Relaxed structures: amorphous Si57La43 oxide

A learned potential made each cell by melting and quenching, and DFT then relaxed it at 0 K.

A cell of the glass, with its volume free (La16O66Si21), relaxed in r2SCAN+rVV10:
103
Lattice="11.4548 0 0 0 11.4548 0 0 0 11.4548" pbc="T T T"
La 1.614 4.715 0.167
La 5.939 0.061 0.352
O 3.064 9.736 0.406
O 8.286 10.06 0.385
O 3.321 6.371 0.457
La 1.63 0.375 0.589
O 8.8 7.371 0.646
O 5.606 7.705 0.635
O 9.383 2.575 0.82
Si 4.066 2.751 0.823
O 5.687 3.038 0.839
O 3.798 1.145 0.857
Si 8.91 8.866 1.287
Si 4.426 6.882 1.477
La 7.815 4.001 1.728
O 10.39 9.361 1.725
Si 3.604 9.676 1.933
O 3.182 3.5 1.959
La 9.41 0.356 2.145
O 0.692 5.215 2.203
O 5.125 10.138 2.243
O 7.131 0.852 2.349
O 3.69 8.078 2.398
O 5.173 5.987 2.585
O 8.031 8.794 2.724
O 2.505 10.496 2.803
O 0.166 0.676 2.986
O 8.781 5.273 3.456
Si 6.389 1.494 3.648
O 6.71 3.122 3.588
O 4.777 1.431 3.664
Si 0.822 4.71 3.691
La 0.549 9.417 3.654
La 4.392 3.97 3.84
O 9.671 2.2 3.897
O 0.802 3.097 3.876
La 5.663 8.373 3.951
Si 11.251 1.845 4.097
O 9.963 7.668 4.215
Si 8.841 8.877 4.167
O 9.592 10.29 4.341
O 2.233 5.196 4.449
Si 9.705 6.051 4.519
O 1.853 7.831 4.51
O 11.155 5.362 4.674
O 7.028 1.047 5.061
La 3.549 0.222 5.254
Si 2.435 6.611 5.297
O 7.714 8.627 5.275
O 4.11 6.609 5.408
O 4.787 9.744 5.446
La 8.152 3.57 5.479
O 6.087 4.864 5.547
O 1.279 10.585 5.498
O 0.001 1.341 5.642
O 3.509 2.755 5.775
O 8.983 5.855 5.958
Si 5.184 5.836 6.442
Si 0.398 0.027 6.519
La 8.382 11.319 6.506
O 1.864 6.525 6.806
O 8.986 2.181 7.111
Si 3.301 3.506 7.165
O 5.989 7.004 7.18
O 10.588 10.823 7.276
O 1.775 3.994 7.437
O 4.29 4.847 7.406
La 8.316 7.475 7.52
O 4.64 0.238 7.555
O 1.508 0.429 7.667
La 5.156 9.348 7.788
O 7.654 9.587 7.852
Si 1.459 5.494 8.008
O 3.869 2.617 8.384
O 11.332 5.743 8.358
O 2.787 9.558 8.384
Si 8.667 2.214 8.718
Si 4.327 1.13 8.87
O 7.499 3.316 8.924
O 10.239 8.125 8.947
Si 2.02 10.894 8.868
O 8.353 0.635 9.029
O 2.293 5.778 9.34
Si 10.73 6.697 9.559
O 4.62 7.609 9.576
O 3.064 0.427 9.684
O 9.994 2.552 9.653
La 9.804 10.387 9.685
O 5.508 1.436 9.901
La 5.559 3.987 9.878
O 9.285 5.964 9.909
O 7.218 7.554 9.994
O 0.903 10.472 9.969
La 2.365 8.007 10.237
O 5.783 9.772 10.28
Si 5.763 8.188 10.542
O 0.281 6.827 10.794
O 3.534 3.43 10.9
Si 8.117 6.52 10.893
Si 10.471 2.123 11.147
O 7.193 5.301 11.345
O 10.527 0.486 11.4
O 0.552 2.554 11.434

A cell of the glass, with its volume free (La16O66Si21), relaxed in r2SCAN+rVV10:
103
Lattice="11.3804 0 0 0 11.3804 0 0 0 11.3804" pbc="T T T"
O 4.854 0.626 0.032
O 9.587 4.614 0.144
O 7.994 10.188 0.115
O 0.539 1.919 0.227
O 3.123 3.451 0.849
O 6.361 7.57 0.827
O 10.598 10.948 0.845
O 2.452 11.264 0.751
O 9.528 2.061 1.054
O 11.211 7.712 1.059
Si 10.913 1.137 1.183
Si 3.922 0.241 1.333
Si 9.251 3.663 1.425
O 7.67 3.696 1.647
O 4.565 10.125 1.733
O 1.294 5.562 1.997
O 6.671 1.062 2.137
Si 0.634 6.982 2.25
La 5.327 3.151 2.354
Si 6.171 7.198 2.391
O 3.877 1.259 2.573
O 10.201 4.155 2.636
O 5.894 5.611 2.574
O 11.364 1.242 2.728
La 1.623 3.429 2.774
O 1.693 8.174 2.757
O 4.986 8.061 3.128
O 8.357 10.597 3.189
O 7.485 7.513 3.29
Si 4.709 9.627 3.283
Si 7.116 0.179 3.408
O 10.862 6.755 3.429
O 3.573 4.06 3.941
Si 10.405 5.222 3.891
O 0.683 10.31 3.891
O 5.773 10.651 3.983
Si 0.455 0.545 4.137
La 9.189 8.784 4.139
Si 1.794 9.115 4.083
O 3.289 9.82 4.104
O 1.757 1.387 4.485
O 7.487 1.237 4.614
O 9.03 5.535 4.669
O 0.091 4.444 4.8
O 5.388 2.626 4.932
La 6.669 6.002 5.14
O 10.624 0.702 5.173
Si 4.166 3.733 5.4
O 1.473 8.251 5.389
La 3.586 0.639 5.683
Si 6.832 2.191 5.707
O 5.425 7.759 5.969
O 7.691 9.114 6.049
O 7.515 3.541 6.206
O 10.317 8.55 6.204
O 4.925 4.853 6.253
O 3.196 2.948 6.413
Si 0.397 7.94 6.597
Si 10.156 0.914 6.715
Si 6.23 8.888 6.704
O 2.109 10.829 6.733
La 9.792 4.701 6.783
O 8.724 0.247 6.943
O 6.25 1.432 7.035
O 0.327 6.393 6.965
O 5.431 10.314 6.975
O 10.248 2.429 7.227
O 7.855 6.194 7.247
O 11.086 11.274 7.66
La 1.876 4.59 7.85
O 0.771 8.862 7.917
Si 1.126 10.47 7.928
Si 5.667 0.209 8.002
La 9.074 9.724 7.993
O 6.654 8.389 8.303
O 4.252 0.858 8.371
La 5.804 3.72 8.391
O 3.168 6.308 8.565
Si 7.252 6.847 8.587
O 1.184 2.667 8.916
O 10.817 4.822 8.91
O 6.605 11.149 9.22
O 6.141 5.882 9.254
O 1.58 10.81 9.434
O 3.652 3.704 9.581
La 10.435 2.67 9.691
O 7.593 3.135 9.7
O 8.379 7.06 9.735
Si 3.092 6.959 10.018
O 9.373 0.425 10.081
La 2.634 1.475 10.125
O 10.29 9.28 10.239
La 10.64 6.595 10.374
O 1.509 7.158 10.4
O 3.726 8.436 10.363
La 5.77 9.41 10.847
Si 9.513 10.475 11.025
La 7.244 1.326 11.133
Si 3.909 4.288 11.086
O 3.742 5.895 11.128
La 1.348 9.374 11.299
O 5.473 3.86 11.376
La 7.176 5.424 11.379
